Relaxed structures: P213 ZrOS(100) on Fm-3m CaS(100)

1 cell of ZrOS(100) on 2 of CaS(100), with [001] along [001]; the film is strained by −0.4% and −0.4% in the plane and +0.5% along its normal. The learned potential PET-MAD placed the film on the substrate, for up to three pairs of terminations. DFT then relaxed up to 6 Å on each side of the interface, with the rest of the substrate held and the rest of the film rigid, and the same atoms of each slab alone.

The interface (14 Ca, 14 O, 28 S and 14 Zr atoms), relaxed in r2SCAN+rVV10:
70
Lattice="4.0193 4.0193 0 -4.0193 4.0193 0 0 0 51.2" pbc="T T F"
S -2.006 2.008 6.607
S -2.006 6.027 6.607
Ca -4.016 4.017 6.688
Ca 0.003 4.017 6.688
Ca -2.007 2.009 9.447
Ca -2.007 6.028 9.447
S -4.019 4.019 9.482
S 0 4.019 9.482
Ca 0 0 12.304
S -2.01 2.01 12.304
S 2.01 2.01 12.304
Ca 0 4.019 12.304
S 0 0 15.146
Ca -2.01 2.01 15.146
Ca 2.01 2.01 15.146
S 0 4.019 15.146
Ca 0 0 17.988
S -2.01 2.01 17.988
S 2.01 2.01 17.988
Ca 0 4.019 17.988
Ca 2.019 2.034 20.833
S -0.023 4.013 20.827
Ca 2.001 6.013 20.783
S -3.997 4.036 20.85
S 2.048 2.104 23.544
Ca -0.074 3.997 23.663
S 1.937 5.937 23.721
Ca -3.91 4.087 23.79
O 0.091 0.957 26.034
Zr 2.314 5.723 26.217
S -1.116 4.105 26.368
S 1.992 3.517 27.349
O 0.711 6.229 27.385
Zr -3.388 4.177 27.83
Zr 0.086 4.718 28.691
O -1.941 4.903 29.137
S -0.642 2.117 29.154
S 0.058 6.835 30.193
O 1.277 4.121 30.282
Zr 1.51 2.111 30.71
Zr 2.056 5.585 31.527
O 0.047 1.375 32.013
S -1.289 4.146 32.083
S 2.058 3.474 33.027
O 0.809 6.156 33.098
Zr -3.403 4.148 33.582
Zr 0.053 4.713 34.396
S -0.621 2.133 34.948
O -1.959 4.903 34.879
S 0.05 6.824 35.896
O 1.301 4.141 35.964
Zr 1.49 2.13 36.448
Zr 2.056 5.585 37.262
O 0.047 1.375 37.747
S -1.289 4.146 37.817
S 2.058 3.474 38.761
O 0.809 6.156 38.833
Zr -3.403 4.148 39.316
Zr 0.058 4.683 40.113
S -0.624 2.114 40.638
O -1.943 4.91 40.587
O 1.29 4.099 41.665
S 0.055 6.848 41.704
Zr 1.486 2.098 42.176
Zr 2.03 5.516 42.971
O -0.014 1.447 43.451
S -1.341 4.149 43.51
S 2.078 3.339 44.512
Zr -3.541 3.799 44.53
O 1.008 6.005 44.611

The strained slab of P213 ZrOS(100) alone (14 O, 14 S and 14 Zr atoms), relaxed in r2SCAN+rVV10:
42
Lattice="4.0193 4.0193 0 -4.0193 4.0193 0 0 0 32" pbc="T T F"
O 0.219 1.203 6.82
Zr -1.591 1.722 6.925
S -1.16 4.138 6.92
S 2.052 3.529 7.917
O 0.736 6.218 7.986
Zr -3.33 4.17 8.44
Zr 0.087 4.724 9.245
S -0.65 2.135 9.713
O -1.919 4.917 9.758
O 1.284 4.13 10.85
S 0.065 6.835 10.791
Zr 1.52 2.13 11.3
Zr 2.054 5.594 12.107
O 0.045 1.384 12.593
S -1.291 4.155 12.663
S 2.057 3.482 13.607
O 0.807 6.165 13.678
Zr -3.405 4.156 14.162
Zr 0.051 4.721 14.976
S -0.623 2.142 15.528
O -1.961 4.912 15.459
O 1.299 4.15 16.544
S 0.048 6.832 16.476
Zr 1.488 2.138 17.029
Zr 2.054 5.594 17.842
O 0.045 1.384 18.327
S -1.291 4.155 18.397
S 2.057 3.482 19.341
O 0.807 6.165 19.413
Zr -3.405 4.156 19.897
Zr 0.056 4.691 20.694
S -0.626 2.123 21.218
O -1.945 4.919 21.167
O 1.289 4.107 22.245
S 0.053 6.856 22.284
Zr 1.484 2.107 22.756
Zr 2.029 5.525 23.551
O -0.015 1.455 24.031
S -1.343 4.157 24.09
S 2.076 3.348 25.092
Zr -3.543 3.808 25.11
O 1.006 6.013 25.191

The interface (14 Ca, 14 O, 28 S and 14 Zr atoms), relaxed in r2SCAN+rVV10:
70
Lattice="4.0193 4.0193 0 -4.0193 4.0193 0 0 0 51.84" pbc="T T F"
S -2.006 2.008 6.811
S -2.006 6.027 6.811
Ca -4.016 4.017 6.893
Ca 0.003 4.017 6.893
Ca -2.007 2.009 9.651
S -4.019 4.019 9.686
S 0 4.019 9.686
Ca -2.007 6.028 9.651
Ca 0 0 12.509
S -2.01 2.01 12.509
S 2.01 2.01 12.509
Ca 0 4.019 12.509
S 0 0 15.351
Ca -2.01 2.01 15.351
Ca 2.01 2.01 15.351
S 0 4.019 15.351
Ca 0 0 18.193
S -2.01 2.01 18.193
S 2.01 2.01 18.193
Ca 0 4.019 18.193
Ca -1.974 2.024 21.011
S 0.013 4.059 20.991
Ca 1.973 1.997 21.05
S -0.017 8.001 21.066
Ca 0.054 4.12 23.751
S 1.849 1.961 23.858
S -1.832 2.114 23.925
Ca -0.049 7.888 23.985
O 2.985 3.933 26.071
S 0.079 5.023 26.274
Zr -1.509 1.753 26.566
Zr 2.255 2.433 27.283
O 0.175 2.435 27.598
S -2.562 3.831 27.79
S 2.143 4.506 28.84
O -0.687 5.88 28.939
Zr -0.392 3.824 29.191
Zr 0.187 7.312 30.159
O -1.813 3.107 30.562
S 0.821 1.858 30.663
S 0.169 5.203 31.614
O 2.939 3.866 31.685
Zr -1.274 1.858 32.169
Zr 2.183 2.423 32.982
O 0.171 2.613 33.465
S -2.51 3.862 33.535
S 2.18 4.534 34.483
O -0.588 5.87 34.551
Zr -0.4 3.859 35.035
Zr 0.166 7.315 35.848
O -1.843 3.104 36.334
S 0.841 1.856 36.404
S 0.169 5.203 37.348
O 2.939 3.866 37.419
Zr -1.274 1.858 37.903
Zr 2.183 2.423 38.717
O 0.171 2.613 39.2
S -2.51 3.862 39.27
S 2.189 4.512 40.238
O -0.58 5.895 40.308
Zr -0.405 3.89 40.722
Zr 0.133 7.293 41.694
S 0.828 1.788 42.008
O -1.826 3.07 41.991
S 0.228 5.119 43.081
O 2.896 3.817 43.342
Zr -1.247 1.927 43.616
Zr 2.019 2.026 44.173
O 0.273 2.391 44.848
S -2.396 3.704 45.028

The strained slab of P213 ZrOS(100) alone (14 O, 14 S and 14 Zr atoms), relaxed in r2SCAN+rVV10:
42
Lattice="4.0193 4.0193 0 -4.0193 4.0193 0 0 0 33.6" pbc="T T F"
S 0.021 5.286 7.272
O 2.696 3.941 7.381
Zr -1.647 1.682 8.028
Zr 2.254 2.441 8.636
O 0.124 2.557 8.903
S -2.602 3.902 9.158
S 2.116 4.521 10.224
O -0.632 5.874 10.261
Zr -0.423 3.816 10.546
Zr 0.19 7.305 11.514
O -1.823 3.101 11.928
S 0.819 1.858 12.007
O 2.938 3.858 13.043
S 0.168 5.195 12.971
Zr -1.275 1.849 13.527
Zr 2.181 2.414 14.34
O 0.17 2.605 14.823
S -2.512 3.854 14.893
S 2.178 4.525 15.84
O -0.59 5.862 15.909
Zr -0.401 3.85 16.393
Zr 0.165 7.306 17.206
O -1.844 3.096 17.691
S 0.839 1.848 17.762
S 0.168 5.195 18.706
O 2.938 3.858 18.777
Zr -1.275 1.849 19.261
Zr 2.181 2.414 20.074
O 0.17 2.605 20.557
S -2.512 3.854 20.627
S 2.188 4.503 21.596
O -0.581 5.886 21.666
Zr -0.407 3.882 22.079
Zr 0.132 7.285 23.051
O -1.828 3.061 23.349
S 0.827 1.78 23.366
S 0.226 5.11 24.439
O 2.895 3.809 24.7
Zr -1.248 1.919 24.973
Zr 2.018 2.017 25.531
O 0.271 2.382 26.206
S -2.397 3.695 26.386

The interface (14 Ca, 14 O, 28 S and 14 Zr atoms), relaxed in r2SCAN+rVV10:
70
Lattice="4.0193 4.0193 0 -4.0193 4.0193 0 0 0 53.76" pbc="T T F"
S -2.006 2.008 6.96
Ca -4.016 4.017 7.042
Ca 0.003 4.017 7.042
S -2.006 6.027 6.96
Ca -2.007 2.009 9.8
S -4.019 4.019 9.835
S 0 4.019 9.835
Ca -2.007 6.028 9.8
Ca 0 0 12.658
S -2.01 2.01 12.658
S 2.01 2.01 12.658
Ca 0 4.019 12.658
S 0 0 15.5
Ca -2.01 2.01 15.5
Ca 2.01 2.01 15.5
S 0 4.019 15.5
Ca 0 0 18.342
S -2.01 2.01 18.342
S 2.01 2.01 18.342
Ca 0 4.019 18.342
Ca -1.984 6.022 21.12
Ca 1.987 6.034 21.15
S 0.002 0.032 21.22
S 0.016 3.983 21.207
S -1.808 6.003 23.728
Ca 0.031 3.918 24.108
Ca 3.961 4.06 24.262
S 1.793 6.078 24.786
S 0.681 1.952 26.174
O 2.625 3.876 27.044
Zr -1.393 1.769 27.383
Zr 1.825 2.567 28.326
S -2.732 3.926 28.691
O -0.126 2.767 28.788
O -0.789 5.972 29.735
S 1.92 4.68 29.792
Zr -0.693 3.985 30.309
Zr -0.103 7.42 31.076
S 0.589 1.961 31.642
O -2.123 3.227 31.599
S -0.09 5.313 32.593
O 2.68 3.976 32.664
Zr -1.533 1.967 33.148
Zr 1.923 2.532 33.962
O -0.088 2.723 34.445
S -2.77 3.972 34.514
S 1.92 4.644 35.462
O -0.848 5.98 35.53
Zr -0.659 3.969 36.014
Zr -0.093 7.424 36.828
O -2.102 3.214 37.313
S 0.581 1.966 37.383
S -0.09 5.313 38.327
O 2.68 3.976 38.398
Zr -1.533 1.967 38.882
Zr 1.923 2.532 39.696
O -0.088 2.723 40.179
S -2.77 3.972 40.249
S 1.906 4.663 41.169
O -0.843 5.959 41.28
Zr -0.667 3.949 41.768
Zr -0.041 7.41 42.511
S 0.591 1.991 43.015
O -2.096 3.302 43.162
O 2.67 4.055 43.92
S -0.116 5.421 44.286
Zr -1.429 1.927 44.645
Zr 1.819 2.802 45.281
O -0.044 2.6 45.815
S 2.239 4.522 46.834

The strained slab of P213 ZrOS(100) alone (14 O, 14 S and 14 Zr atoms), relaxed in r2SCAN+rVV10:
42
Lattice="4.0193 4.0193 0 -4.0193 4.0193 0 0 0 34.56" pbc="T T F"
S 0.494 2.259 6.872
O 2.577 4.019 7.888
Zr -1.238 1.865 8.397
Zr 1.898 2.619 9.038
S -2.636 3.91 9.42
O 0.019 2.669 9.784
O -0.759 5.967 10.555
S 1.965 4.64 10.689
Zr -0.642 3.998 11.179
Zr -0.092 7.397 11.932
O -2.098 3.21 12.424
S 0.614 1.935 12.535
O 2.701 3.958 13.522
S -0.069 5.294 13.45
Zr -1.512 1.949 14.006
Zr 1.945 2.514 14.819
O -0.067 2.704 15.302
S -2.749 3.953 15.372
S 1.941 4.625 16.319
O -0.827 5.962 16.388
Zr -0.638 3.95 16.872
Zr -0.072 7.406 17.685
S 0.602 1.948 18.241
O -2.081 3.195 18.171
S -0.069 5.294 19.185
O 2.701 3.958 19.256
Zr -1.512 1.949 19.74
Zr 1.945 2.514 20.553
O -0.067 2.704 21.036
S -2.749 3.953 21.106
S 1.927 4.645 22.026
O -0.822 5.941 22.138
Zr -0.646 3.93 22.626
Zr -0.02 7.392 23.369
S 0.612 1.972 23.872
O -2.075 3.284 24.02
O 2.691 4.037 24.777
S -0.095 5.402 25.144
Zr -1.408 1.908 25.503
Zr 1.841 2.784 26.139
O -0.023 2.582 26.672
S 2.26 4.504 27.691
